Relaxed structures from a DFT study of the reaction O-HfI3* + H2S → O-HfI2(SH)* + HI (co-reactant's ligand exchange; following O-H* + HfI4 → O-HfI3* + HI; the grafted Hf is bonded to one O and one OH of the surface) on α-cristobalite SiO2(101) with 4.9 single silanols per nm²

They can include metastable forms and reference structures, such as a clean host or a free molecule. Learned potentials proposed many of the starting structures, and made any amorphous part.

A slab (H17HfI3O64SSi32), relaxed in r2SCAN+rVV10 with the first 40 atoms held:
118
Lattice="12.8567 0 0 -2.0524 12.6918 0 0 0 27.5" pbc="T T F"
H 7.08 2.814 6
H 3.353 5.987 6
H -0.375 9.16 6
H 8.755 12.333 6
H 1.73 0.184 6.474
H 10.859 3.357 6.474
H 7.132 6.53 6.474
H 3.405 9.703 6.474
O 5.86 1.102 7.332
O 2.133 4.275 7.332
O 11.262 7.448 7.332
O 7.535 10.621 7.332
Si 6.589 2.542 7.355
Si 2.862 5.715 7.355
Si -0.866 8.888 7.355
Si 8.264 12.061 7.355
Si 2.254 0.295 7.843
O 9.267 0.518 7.773
Si 11.383 3.467 7.843
O 5.539 3.691 7.773
Si 7.656 6.64 7.843
O 1.812 6.864 7.773
Si 3.929 9.813 7.843
O 10.941 10.037 7.773
O 0 2.816 7.898
O 9.129 5.989 7.898
O 5.402 9.162 7.898
O 1.675 12.335 7.898
Si 5.232 0.017 8.345
O 2.383 1.84 8.29
Si 1.505 3.19 8.345
O 11.512 5.013 8.29
Si 10.634 6.363 8.345
O 7.785 8.186 8.29
Si 6.907 9.536 8.345
O 4.058 11.358 8.29
O 7.806 2.577 8.414
O 4.078 5.75 8.414
O 0.351 8.923 8.414
O 9.481 12.096 8.414
Si 1.65 8.064 8.843
Si 9.106 1.72 8.855
O 10.407 2.676 8.864
Si 5.377 4.89 8.853
O 6.678 5.849 8.863
O 2.952 9.021 8.865
Si 10.786 11.237 8.86
O -0.776 12.201 8.86
O 5.209 0.675 9.82
O 1.505 3.866 9.802
O 10.641 7.008 9.824
O 6.927 10.177 9.824
O 5.19 4.301 10.346
O 1.449 7.458 10.326
O 8.926 1.154 10.361
O 10.663 10.661 10.369
O 0.043 2.233 11.242
Si 0.821 3.653 11.24
Si 4.538 0.491 11.274
O 9.158 5.399 11.269
Si 9.959 6.806 11.269
O 5.438 8.58 11.285
Si 6.249 9.98 11.269
O 1.684 11.776 11.297
O 3.558 1.72 11.628
O -0.198 4.868 11.556
O 8.964 8.039 11.585
O 5.242 11.213 11.555
Si 1.921 7.711 11.848
Si 9.403 1.393 11.895
Si 5.657 4.55 11.878
Si -1.76 10.916 11.918
O 3.386 7.092 12.122
O 10.87 0.793 12.168
O 9.502 2.963 12.248
O 7.12 3.935 12.151
O 5.794 6.131 12.181
O 2.047 9.285 12.168
O -1.664 12.494 12.23
O 1.991 3.721 12.344
O -0.297 10.33 12.286
O 5.738 0.491 12.363
Si 12.421 1.179 12.388
Si 8.661 4.334 12.394
O 11.119 6.833 12.4
Si 4.933 7.477 12.361
O 7.405 10.014 12.398
Si 1.276 10.684 12.427
Si -0.414 5.964 12.731
Si 8.735 9.152 12.746
Si 5.007 12.339 12.687
O 8.346 0.601 12.845
Si 3.294 2.859 12.763
O 0.858 6.971 12.825
O 10.005 10.149 12.836
O 4.586 3.829 12.851
O -0.184 1.854 13.844
O 8.883 4.994 13.864
O 5.087 8.065 13.87
O 1.771 11.251 13.859
O -0.732 5.236 14.149
O 4.658 11.546 14.107
H 0.721 1.807 14.19
O 2.839 2.216 14.175
H 9.773 4.924 14.231
O 8.375 8.433 14.158
H -0.314 4.388 14.334
H 5.969 8.167 14.252
H 8.795 7.594 14.371
H 5.388 11.266 14.688
H 3.517 1.898 14.799
H 1.442 8.37 14.769
H 3.414 8.243 14.922
Hf 2.772 11.372 15.529
S 2.381 8.653 15.699
I 5.522 1.342 16.043
I 4.926 10.356 17.101
I 0.626 11.443 17.204

A slab (H17HfI3O64SSi32), relaxed in r2SCAN+rVV10 with the first 40 atoms held:
118
Lattice="12.8567 0 0 -2.0524 12.6918 0 0 0 27.5" pbc="T T F"
H 7.08 2.814 6
H 3.353 5.987 6
H -0.375 9.16 6
H 8.755 12.333 6
H 1.73 0.184 6.474
H 10.859 3.357 6.474
H 7.132 6.53 6.474
H 3.405 9.703 6.474
O 5.86 1.102 7.332
O 2.133 4.275 7.332
O 11.262 7.448 7.332
O 7.535 10.621 7.332
Si 6.589 2.542 7.355
Si 2.862 5.715 7.355
Si -0.866 8.888 7.355
Si 8.264 12.061 7.355
Si 2.254 0.295 7.843
O 9.267 0.518 7.773
Si 11.383 3.467 7.843
O 5.539 3.691 7.773
Si 7.656 6.64 7.843
O 1.812 6.864 7.773
Si 3.929 9.813 7.843
O 10.941 10.037 7.773
O 0 2.816 7.898
O 9.129 5.989 7.898
O 5.402 9.162 7.898
O 1.675 12.335 7.898
Si 5.232 0.017 8.345
O 2.383 1.84 8.29
Si 1.505 3.19 8.345
O 11.512 5.013 8.29
Si 10.634 6.363 8.345
O 7.785 8.186 8.29
Si 6.907 9.536 8.345
O 4.058 11.358 8.29
O 7.806 2.577 8.414
O 4.078 5.75 8.414
O 0.351 8.923 8.414
O 9.481 12.096 8.414
Si 1.645 8.063 8.847
Si 9.099 1.717 8.853
O 10.407 2.666 8.867
Si 5.379 4.895 8.854
O 6.682 5.849 8.863
O 2.953 9.016 8.867
Si 10.784 11.24 8.856
O -0.773 12.197 8.861
O 5.236 0.651 9.831
O 1.544 3.817 9.827
O 10.647 6.991 9.831
O 6.975 10.173 9.823
O 8.846 1.141 10.343
O 1.404 7.469 10.328
O 5.193 4.358 10.365
O 10.638 10.681 10.367
O 0.076 2.162 11.24
O 5.524 8.46 11.172
Si 4.58 0.41 11.282
Si 0.881 3.566 11.272
O 9.284 5.28 11.281
Si 10.024 6.722 11.293
Si 6.317 9.869 11.255
O 1.742 11.686 11.266
O -0.133 4.779 11.592
O 5.26 11.052 11.583
O 3.599 1.623 11.667
O 8.988 7.911 11.652
Si 1.922 7.653 11.846
Si 9.379 1.291 11.864
Si 5.684 4.552 11.898
Si 11.092 10.899 11.91
O 10.852 0.655 11.979
O 3.403 7.022 11.987
O 7.154 3.931 12.106
O 2.059 9.218 12.22
O -0.298 10.288 12.206
Si 12.358 1.129 12.347
O 9.484 2.838 12.305
O 5.785 6.11 12.336
Si 4.918 7.469 12.3
O -1.679 12.458 12.318
O 5.778 0.373 12.382
O 2.033 3.572 12.401
Si 8.704 4.251 12.402
O 11.203 6.768 12.396
O 7.442 9.869 12.408
Si 1.269 10.615 12.391
Si 5.034 12.19 12.697
O 8.374 0.449 12.836
Si 3.374 2.765 12.806
O 4.639 3.775 12.844
Si -0.355 5.877 12.762
O 0.924 6.871 12.845
Si 8.799 9.054 12.79
O 10.02 10.115 12.83
O 5.055 8.345 13.673
O 12.445 1.911 13.764
O 1.69 11.228 13.835
O 8.868 4.92 13.873
H 4.932 10.403 14.07
O 4.648 11.339 14.091
H 9.765 4.988 14.226
O -0.689 5.133 14.165
O 3.137 2.106 14.257
H -0.367 4.228 14.271
O 8.709 8.428 14.273
H 8.305 7.564 14.386
H 12.199 1.369 14.538
H 4.63 8.058 14.491
H 9.514 11.394 14.83
H 3.856 2.147 14.902
Hf 2.724 11.643 15.391
S 9.389 12.29 15.826
I 6.113 1.324 15.92
H 10.649 12.06 16.245
I 3.555 9.359 16.644
I 0.638 12.147 17.063

A slab (H17HfI3O64SSi32), relaxed in r2SCAN+rVV10 with the first 40 atoms held:
118
Lattice="12.8567 0 0 -2.0524 12.6918 0 0 0 27.5" pbc="T T F"
H 7.08 2.814 6
H 3.353 5.987 6
H -0.375 9.16 6
H 8.755 12.333 6
H 1.73 0.184 6.474
H 10.859 3.357 6.474
H 7.132 6.53 6.474
H 3.405 9.703 6.474
O 5.86 1.102 7.332
O 2.133 4.275 7.332
O 11.262 7.448 7.332
O 7.535 10.621 7.332
Si 6.589 2.542 7.355
Si 2.862 5.715 7.355
Si -0.866 8.888 7.355
Si 8.264 12.061 7.355
Si 2.254 0.295 7.843
O 9.267 0.518 7.773
Si 11.383 3.467 7.843
O 5.539 3.691 7.773
Si 7.656 6.64 7.843
O 1.812 6.864 7.773
Si 3.929 9.813 7.843
O 10.941 10.037 7.773
O 0 2.816 7.898
O 9.129 5.989 7.898
O 5.402 9.162 7.898
O 1.675 12.335 7.898
Si 5.232 0.017 8.345
O 2.383 1.84 8.29
Si 1.505 3.19 8.345
O 11.512 5.013 8.29
Si 10.634 6.363 8.345
O 7.785 8.186 8.29
Si 6.907 9.536 8.345
O 4.058 11.358 8.29
O 7.806 2.577 8.414
O 4.078 5.75 8.414
O 0.351 8.923 8.414
O 9.481 12.096 8.414
Si 1.646 8.064 8.846
Si 9.104 1.717 8.86
O 10.407 2.672 8.866
Si 5.377 4.894 8.858
O 6.683 5.845 8.864
O 2.953 9.016 8.866
Si 10.784 11.238 8.854
O -0.776 12.2 8.861
O 5.217 0.668 9.825
O 1.513 3.845 9.812
O 10.638 6.99 9.831
O 6.988 10.177 9.819
O 1.406 7.478 10.328
O 8.908 1.149 10.368
O 5.177 4.364 10.374
O 10.641 10.655 10.354
O 0.055 2.176 11.228
Si 0.835 3.595 11.247
O 5.549 8.45 11.158
Si 6.327 9.868 11.247
O 1.716 11.699 11.248
Si 4.57 0.414 11.279
O 9.249 5.293 11.282
Si 9.996 6.735 11.287
O -0.184 4.797 11.588
O 8.962 7.926 11.637
O 5.258 11.043 11.562
O 3.594 1.623 11.7
Si 1.918 7.676 11.847
Si 9.382 1.314 11.913
Si 5.648 4.557 11.915
Si 11.093 10.882 11.897
O 3.399 7.048 11.995
O 10.869 0.742 12.141
O 7.118 3.942 12.134
O 2.063 9.242 12.214
O -0.298 10.276 12.211
O -1.653 12.454 12.244
O 9.439 2.865 12.349
O 2.008 3.629 12.35
Si 4.919 7.487 12.297
O 5.782 0.351 12.355
Si 12.417 1.132 12.375
Si 8.665 4.281 12.416
O 5.758 6.113 12.353
O 11.169 6.791 12.396
O 7.439 9.889 12.412
Si 1.263 10.634 12.388
Si 5.028 12.168 12.689
O 8.365 0.435 12.84
Si 3.316 2.795 12.794
Si -0.382 5.91 12.753
O 0.906 6.889 12.828
Si 8.792 9.063 12.79
O 10.018 10.113 12.818
O 4.599 3.775 12.863
O 5.06 8.375 13.665
O -0.21 1.815 13.833
O 1.691 11.283 13.817
O 8.843 4.984 13.873
H 4.906 10.314 13.944
O 4.654 11.258 14.064
H 0.684 1.751 14.2
O 2.87 2.199 14.233
H 9.742 5.017 14.227
O -0.723 5.188 14.168
H -0.332 4.326 14.343
H 8.435 7.466 14.305
O 8.668 8.398 14.255
H 4.481 8.14 14.412
H 3.556 1.897 14.848
Hf 2.753 11.446 15.412
I 5.904 1.373 15.657
I 2.632 8.687 15.979
H 5.802 11.84 16.879
I 0.751 12.069 17.146
H 5.3 9.964 17.198
S 4.755 11.177 17.399

A slab (H17HfI3O64SSi32), relaxed in r2SCAN+rVV10 with the first 40 atoms held:
118
Lattice="12.8567 0 0 -2.0524 12.6918 0 0 0 27.5" pbc="T T F"
H 7.08 2.814 6
H 3.353 5.987 6
H -0.375 9.16 6
H 8.755 12.333 6
H 1.73 0.184 6.474
H 10.859 3.357 6.474
H 7.132 6.53 6.474
H 3.405 9.703 6.474
O 5.86 1.102 7.332
O 2.133 4.275 7.332
O 11.262 7.448 7.332
O 7.535 10.621 7.332
Si 6.589 2.542 7.355
Si 2.862 5.715 7.355
Si -0.866 8.888 7.355
Si 8.264 12.061 7.355
Si 2.254 0.294 7.843
O 9.266 0.518 7.774
Si 11.383 3.467 7.843
O 5.539 3.691 7.774
Si 7.656 6.64 7.843
O 1.812 6.864 7.774
Si 3.929 9.813 7.843
O 10.942 10.037 7.774
O 0 2.816 7.898
O 9.129 5.989 7.898
O 5.402 9.162 7.898
O 1.675 12.335 7.898
Si 5.232 0.017 8.345
O 2.383 1.84 8.29
Si 1.505 3.19 8.345
O 11.512 5.013 8.29
Si 10.634 6.363 8.345
O 7.785 8.186 8.29
Si 6.907 9.536 8.345
O 4.058 11.358 8.29
O 7.806 2.577 8.414
O 4.078 5.75 8.414
O 0.351 8.923 8.414
O 9.48 12.096 8.414
Si 5.377 4.89 8.848
Si 1.651 8.063 8.849
Si 9.106 1.72 8.852
O 10.407 2.675 8.865
O 6.678 5.848 8.863
O 2.95 9.023 8.864
Si 10.784 11.238 8.854
O -0.777 12.2 8.861
O 5.238 0.689 9.815
O 1.512 3.837 9.819
O 10.627 7.011 9.824
O 6.912 10.18 9.824
O 5.183 4.284 10.331
O 1.469 7.459 10.335
O 8.929 1.14 10.353
O 10.647 10.654 10.356
O 1.719 11.747 11.221
Si 4.554 0.473 11.255
O 0.031 2.235 11.284
Si 0.842 3.636 11.269
O 9.208 5.384 11.304
Si 9.986 6.803 11.29
O 5.462 8.564 11.305
Si 6.271 9.962 11.284
O 3.561 1.685 11.627
O -0.149 4.866 11.592
O 8.976 8.019 11.637
O 5.253 11.18 11.613
Si 5.693 4.528 11.849
Si 9.42 1.377 11.88
Si 1.964 7.695 11.858
Si -1.734 10.907 11.888
O 7.15 3.883 12.08
O 5.84 6.104 12.148
O 3.427 7.068 12.118
O 10.875 0.739 12.154
O 9.544 2.941 12.234
O 2.104 9.275 12.161
O -0.268 10.301 12.199
O -1.622 12.485 12.203
Si 1.297 10.657 12.347
O 5.731 0.462 12.374
Si 12.423 1.142 12.392
O 2.013 3.659 12.379
Si 8.678 4.3 12.393
O 11.171 6.847 12.387
Si 4.977 7.444 12.376
O 7.453 10.011 12.381
Si 5.019 12.336 12.71
O 8.354 0.608 12.841
Si 3.346 2.83 12.766
O 4.63 3.808 12.832
Si -0.374 5.979 12.752
O 0.909 6.964 12.839
Si 8.785 9.166 12.769
O 10.05 10.166 12.841
O 1.757 11.283 13.771
O -0.226 1.747 13.885
O 8.791 4.906 13.888
O 5.333 7.944 13.875
O 3.009 2.162 14.202
H 9.672 5.07 14.246
O -0.724 5.275 14.172
O 4.682 11.626 14.177
H 0.642 1.63 14.29
O 8.604 8.549 14.259
H -0.241 4.487 14.434
H 7.865 7.941 14.382
H 4.703 8.404 14.444
H 5.498 11.46 14.746
H 3.7 2.12 14.88
H 7.96 12.133 14.962
H 7.778 10.241 15.375
Hf 2.706 11.726 15.371
S 7.269 11.398 15.852
I 5.874 1.489 16.088
I 3.63 9.474 16.606
I 0.467 12.073 16.875

A slab (H16HfI2O64SSi32), relaxed in r2SCAN+rVV10 with the first 40 atoms held:
116
Lattice="12.8567 0 0 -2.0524 12.6918 0 0 0 27.5" pbc="T T F"
H 7.08 2.814 6
H 3.353 5.987 6
H -0.375 9.16 6
H 8.755 12.333 6
H 1.73 0.184 6.474
H 10.859 3.357 6.474
H 7.132 6.53 6.474
H 3.405 9.703 6.474
O 5.86 1.102 7.332
O 2.133 4.275 7.332
O 11.262 7.448 7.332
O 7.535 10.621 7.332
Si 6.589 2.542 7.355
Si 2.862 5.715 7.355
Si -0.866 8.888 7.355
Si 8.264 12.061 7.355
Si 2.254 0.295 7.843
O 9.267 0.518 7.773
Si 11.383 3.467 7.843
O 5.539 3.691 7.773
Si 7.656 6.64 7.843
O 1.812 6.864 7.773
Si 3.929 9.813 7.843
O 10.941 10.037 7.773
O 0 2.816 7.898
O 9.129 5.989 7.898
O 5.402 9.162 7.898
O 1.675 12.335 7.898
Si 5.232 0.017 8.345
O 2.383 1.84 8.29
Si 1.505 3.19 8.345
O 11.512 5.013 8.29
Si 10.634 6.363 8.345
O 7.785 8.186 8.29
Si 6.907 9.536 8.345
O 4.058 11.358 8.29
O 7.806 2.577 8.414
O 4.078 5.75 8.414
O 0.351 8.923 8.414
O 9.481 12.096 8.414
Si 1.644 8.062 8.845
Si 9.106 1.719 8.856
O 10.408 2.673 8.866
Si 5.378 4.895 8.856
O 6.682 5.847 8.863
O 2.951 9.016 8.866
Si 10.784 11.238 8.854
O -0.774 12.198 8.861
O 5.228 0.656 9.831
O 1.523 3.837 9.816
O 10.647 7.001 9.825
O 6.956 10.172 9.827
O 1.401 7.451 10.317
O 8.915 1.153 10.364
O 5.189 4.357 10.369
O 10.631 10.662 10.355
O 0.06 2.168 11.224
Si 0.841 3.587 11.25
O 5.497 8.481 11.194
Si 4.561 0.423 11.28
O 9.225 5.325 11.256
Si 9.993 6.755 11.275
Si 6.304 9.883 11.268
O 1.73 11.696 11.266
O -0.185 4.787 11.578
O 8.969 7.953 11.619
O 5.263 11.082 11.604
O 3.577 1.635 11.665
Si 1.912 7.645 11.835
Si 9.397 1.35 11.901
Si 5.657 4.559 11.909
Si 11.089 10.882 11.897
O 3.389 7.013 11.995
O 10.869 0.752 12.145
O 7.128 3.944 12.141
O 2.057 9.214 12.185
O -0.301 10.267 12.186
O 9.475 2.906 12.311
O 5.763 6.116 12.338
Si 4.899 7.479 12.317
O -1.652 12.452 12.255
O 5.76 0.402 12.381
Si 12.421 1.132 12.378
O 2.002 3.618 12.368
Si 8.675 4.308 12.398
O 11.163 6.784 12.389
O 7.432 9.896 12.418
Si 1.263 10.604 12.376
Si -0.393 5.895 12.745
Si 5.027 12.235 12.694
O 8.347 0.525 12.841
Si 3.324 2.791 12.788
O 4.609 3.77 12.85
O 0.896 6.874 12.828
Si 8.787 9.071 12.789
O 10.013 10.122 12.822
O 5.033 8.347 13.688
O -0.207 1.829 13.831
O 1.68 11.194 13.825
O 8.867 5.005 13.856
O 4.655 11.46 14.136
H 0.668 1.726 14.23
O 2.954 2.167 14.229
H 9.768 5.027 14.208
O -0.741 5.163 14.154
O 8.664 8.386 14.242
H 5.044 10.571 14.225
H -0.38 4.282 14.306
H 8.477 7.444 14.289
H 4.666 8.044 14.527
H 3.688 1.901 14.818
H 6.502 1.32 14.956
Hf 2.687 11.58 15.413
S 5.525 1.185 15.871
I 3.741 9.41 16.728
I 0.597 12.057 17.067

A slab (H16HfI2O64SSi32), relaxed in r2SCAN+rVV10 with the first 40 atoms held:
116
Lattice="12.8567 0 0 -2.0524 12.6918 0 0 0 27.5" pbc="T T F"
H 7.08 2.814 6
H 3.353 5.987 6
H -0.375 9.16 6
H 8.755 12.333 6
H 1.73 0.184 6.474
H 10.859 3.357 6.474
H 7.132 6.53 6.474
H 3.405 9.703 6.474
O 5.86 1.102 7.332
O 2.133 4.275 7.332
O 11.262 7.448 7.332
O 7.535 10.621 7.332
Si 6.589 2.542 7.355
Si 2.862 5.715 7.355
Si -0.866 8.888 7.355
Si 8.264 12.061 7.355
Si 2.254 0.295 7.843
O 9.267 0.518 7.773
Si 11.383 3.467 7.843
O 5.539 3.691 7.773
Si 7.656 6.64 7.843
O 1.812 6.864 7.773
Si 3.929 9.813 7.843
O 10.941 10.037 7.773
O 0 2.816 7.898
O 9.129 5.989 7.898
O 5.402 9.162 7.898
O 1.675 12.335 7.898
Si 5.232 0.017 8.345
O 2.383 1.84 8.29
Si 1.505 3.19 8.345
O 11.512 5.013 8.29
Si 10.634 6.363 8.345
O 7.785 8.186 8.29
Si 6.907 9.536 8.345
O 4.058 11.358 8.29
O 7.806 2.577 8.414
O 4.078 5.75 8.414
O 0.351 8.923 8.414
O 9.481 12.096 8.414
Si 1.644 8.062 8.844
Si 9.105 1.719 8.857
O 10.408 2.673 8.865
Si 5.378 4.896 8.855
O 6.682 5.848 8.863
O 2.95 9.016 8.867
Si 10.784 11.238 8.854
O -0.774 12.198 8.861
O 5.231 0.653 9.832
O 1.525 3.832 9.819
O 10.648 7 9.825
O 6.954 10.174 9.826
O 1.399 7.449 10.316
O 8.911 1.155 10.365
O 5.189 4.359 10.367
O 10.63 10.663 10.355
O 0.058 2.162 11.224
O 5.491 8.487 11.191
Si 4.564 0.424 11.281
Si 0.841 3.58 11.252
O 9.231 5.317 11.254
Si 9.994 6.749 11.275
Si 6.3 9.888 11.267
O 1.728 11.699 11.271
O -0.184 4.782 11.579
O 8.967 7.946 11.618
O 5.259 11.086 11.603
O 3.581 1.641 11.656
Si 1.911 7.643 11.834
Si 9.39 1.345 11.904
Si 5.658 4.564 11.906
Si 11.086 10.879 11.898
O 3.388 7.011 11.993
O 10.865 0.747 12.14
O 7.128 3.949 12.137
O 2.056 9.212 12.182
O -0.303 10.265 12.186
O 9.472 2.901 12.317
O 5.765 6.122 12.336
Si 4.897 7.482 12.313
O -1.656 12.448 12.262
O 5.757 0.405 12.387
Si 12.415 1.128 12.376
O 1.995 3.607 12.378
Si 8.675 4.304 12.399
O 11.164 6.781 12.389
O 7.429 9.893 12.415
Si 1.26 10.602 12.374
Si -0.392 5.891 12.745
Si 5.022 12.234 12.701
O 8.348 0.513 12.843
Si 3.329 2.791 12.782
O 4.603 3.783 12.844
O 0.896 6.872 12.827
Si 8.782 9.065 12.786
O 10.011 10.115 12.821
O 5.025 8.35 13.686
O -0.218 1.829 13.83
O 1.675 11.184 13.828
O 8.868 5.011 13.852
O 4.631 11.438 14.126
H 0.65 1.71 14.238
O 2.982 2.155 14.227
H 9.767 5.022 14.209
O -0.736 5.158 14.154
O 8.654 8.377 14.238
H 5.015 10.545 14.2
H -0.389 4.268 14.293
H 8.49 7.43 14.279
H 4.676 8.032 14.526
H 3.736 1.846 14.765
Hf 2.661 11.556 15.428
S 5.67 1.127 15.716
I 3.732 9.394 16.74
H 4.984 1.377 16.845
I 0.519 11.956 17.047

A slab (H16HfI2O64SSi32), relaxed in r2SCAN+rVV10 with the first 40 atoms held:
116
Lattice="12.8567 0 0 -2.0524 12.6918 0 0 0 27.5" pbc="T T F"
H 7.08 2.814 6
H 3.353 5.987 6
H -0.375 9.16 6
H 8.755 12.333 6
H 1.73 0.184 6.474
H 10.859 3.357 6.474
H 7.132 6.53 6.474
H 3.405 9.703 6.474
O 5.86 1.102 7.332
O 2.133 4.275 7.332
O 11.262 7.448 7.332
O 7.535 10.621 7.332
Si 6.589 2.542 7.355
Si 2.862 5.715 7.355
Si -0.866 8.888 7.355
Si 8.264 12.061 7.355
Si 2.254 0.295 7.843
O 9.267 0.518 7.773
Si 11.383 3.467 7.843
O 5.539 3.691 7.773
Si 7.656 6.64 7.843
O 1.812 6.864 7.773
Si 3.929 9.813 7.843
O 10.941 10.037 7.773
O 0 2.816 7.898
O 9.129 5.989 7.898
O 5.402 9.162 7.898
O 1.675 12.335 7.898
Si 5.232 0.017 8.345
O 2.383 1.84 8.29
Si 1.505 3.19 8.345
O 11.512 5.013 8.29
Si 10.634 6.363 8.345
O 7.785 8.186 8.29
Si 6.907 9.536 8.345
O 4.058 11.358 8.29
O 7.806 2.577 8.414
O 4.078 5.75 8.414
O 0.351 8.923 8.414
O 9.481 12.096 8.414
Si 1.644 8.062 8.845
Si 9.105 1.718 8.858
O 10.408 2.672 8.865
Si 5.378 4.896 8.859
O 6.683 5.846 8.863
O 2.951 9.015 8.867
Si 10.784 11.238 8.854
O -0.775 12.198 8.861
O 5.225 0.657 9.831
O 1.525 3.836 9.817
O 10.646 6.996 9.827
O 6.973 10.168 9.825
O 1.393 7.458 10.319
O 8.907 1.154 10.365
O 5.186 4.376 10.379
O 10.63 10.665 10.356
O 0.058 2.16 11.215
Si 0.84 3.578 11.248
O 5.504 8.472 11.184
Si 4.566 0.41 11.281
O 9.231 5.31 11.26
Si 9.992 6.744 11.277
Si 6.309 9.877 11.258
O 1.72 11.69 11.253
O -0.184 4.779 11.58
O 8.967 7.941 11.621
O 5.264 11.076 11.57
O 3.587 1.624 11.682
Si 1.901 7.65 11.838
Si 9.383 1.337 11.906
Si 5.649 4.576 11.922
Si 11.082 10.881 11.9
O 3.379 7.02 11.993
O 10.863 0.75 12.136
O 7.118 3.963 12.151
O 2.047 9.216 12.199
O -0.309 10.267 12.193
O 9.452 2.891 12.327
Si 4.885 7.495 12.317
O -1.661 12.45 12.265
O 5.763 0.369 12.379
Si 12.412 1.131 12.372
O 1.998 3.599 12.369
Si 8.67 4.302 12.408
O 5.746 6.131 12.37
O 11.163 6.776 12.391
O 7.426 9.883 12.418
Si 1.254 10.611 12.376
Si -0.394 5.886 12.746
Si 5.032 12.203 12.693
O 8.353 0.486 12.84
Si 3.328 2.787 12.791
O 0.892 6.87 12.83
Si 8.782 9.06 12.789
O 10.006 10.115 12.82
O 4.598 3.781 12.857
O 4.989 8.399 13.673
O -0.222 1.842 13.821
O 1.675 11.223 13.815
O 8.872 5.009 13.86
H 4.913 10.381 13.995
O 4.665 11.327 14.081
H 0.647 1.73 14.229
O 2.95 2.164 14.238
H 9.773 5.021 14.212
O -0.734 5.149 14.155
O 8.661 8.373 14.241
H -0.404 4.252 14.281
H 8.491 7.427 14.286
H 4.528 8.167 14.492
H 3.66 1.992 14.875
Hf 2.743 11.571 15.374
I 5.96 1.349 15.862
S 3.728 9.547 16.357
H 2.592 9.152 16.955
I 0.664 11.84 17.101

A slab (H16HfI2O64SSi32), relaxed in r2SCAN+rVV10 with the first 40 atoms held:
116
Lattice="12.8567 0 0 -2.0524 12.6918 0 0 0 27.5" pbc="T T F"
H 7.08 2.814 6
H 3.353 5.987 6
H -0.375 9.16 6
H 8.755 12.333 6
H 1.73 0.184 6.474
H 10.859 3.357 6.474
H 7.132 6.53 6.474
H 3.405 9.703 6.474
O 5.86 1.102 7.332
O 2.133 4.275 7.332
O 11.262 7.448 7.332
O 7.535 10.621 7.332
Si 6.589 2.542 7.355
Si 2.862 5.715 7.355
Si -0.866 8.888 7.355
Si 8.264 12.061 7.355
Si 2.254 0.294 7.843
O 9.266 0.518 7.774
Si 11.383 3.467 7.843
O 5.539 3.691 7.774
Si 7.656 6.64 7.843
O 1.812 6.864 7.774
Si 3.929 9.813 7.843
O 10.942 10.037 7.774
O 0 2.816 7.898
O 9.129 5.989 7.898
O 5.402 9.162 7.898
O 1.675 12.335 7.898
Si 5.232 0.017 8.345
O 2.383 1.84 8.29
Si 1.505 3.19 8.345
O 11.512 5.013 8.29
Si 10.634 6.363 8.345
O 7.785 8.186 8.29
Si 6.907 9.536 8.345
O 4.058 11.358 8.29
O 7.806 2.577 8.414
O 4.078 5.75 8.414
O 0.351 8.923 8.414
O 9.48 12.096 8.414
Si 1.645 8.062 8.845
Si 9.106 1.719 8.855
O 10.408 2.673 8.866
Si 5.377 4.894 8.854
O 6.681 5.847 8.864
O 2.951 9.017 8.866
Si 10.784 11.238 8.854
O -0.775 12.199 8.861
O 5.235 0.662 9.829
O 1.521 3.838 9.817
O 10.641 7.002 9.825
O 6.951 10.175 9.827
O 1.411 7.452 10.319
O 8.916 1.148 10.36
O 5.185 4.342 10.36
O 10.636 10.655 10.352
O 0.065 2.178 11.241
O 5.519 8.476 11.206
Si 4.571 0.425 11.277
Si 0.851 3.594 11.259
O 9.242 5.327 11.276
Si 10.003 6.76 11.285
Si 6.313 9.884 11.274
O 1.746 11.695 11.256
O -0.166 4.798 11.597
O 8.977 7.957 11.636
O 5.266 11.077 11.622
O 3.581 1.631 11.666
Si 1.935 7.649 11.833
Si 9.413 1.344 11.892
Si 5.674 4.538 11.893
Si -1.746 10.88 11.887
O 3.409 7.008 11.993
O 10.883 0.734 12.125
O 7.144 3.915 12.104
O 2.086 9.217 12.179
O -0.28 10.26 12.172
O -1.626 12.452 12.235
O 9.502 2.9 12.298
O 5.788 6.096 12.314
Si 4.923 7.459 12.317
O 5.768 0.406 12.38
Si 12.431 1.122 12.376
O 2.02 3.622 12.37
Si 8.684 4.291 12.396
O 11.182 6.8 12.387
O 7.448 9.907 12.416
Si 1.282 10.603 12.365
Si 5.037 12.245 12.697
O 8.362 0.527 12.838
Si 3.338 2.788 12.789
O 4.631 3.758 12.847
Si -0.375 5.916 12.755
O 0.919 6.889 12.833
Si 8.805 9.087 12.794
O 10.038 10.129 12.823
O 5.078 8.29 13.706
O -0.214 1.787 13.844
O 1.694 11.198 13.814
O 8.83 4.959 13.869
O 2.974 2.166 14.232
H 9.722 5.029 14.233
O -0.728 5.209 14.173
O 4.664 11.504 14.157
H 0.652 1.669 14.255
H 8.311 7.56 14.349
O 8.706 8.431 14.263
H 5.125 10.665 14.326
H -0.303 4.373 14.387
H 4.656 8.006 14.524
H 3.71 1.912 14.823
H 6.509 1.319 15.033
Hf 2.681 11.586 15.415
S 5.502 1.186 15.916
I 3.772 9.432 16.727
I 0.563 12.018 17.044
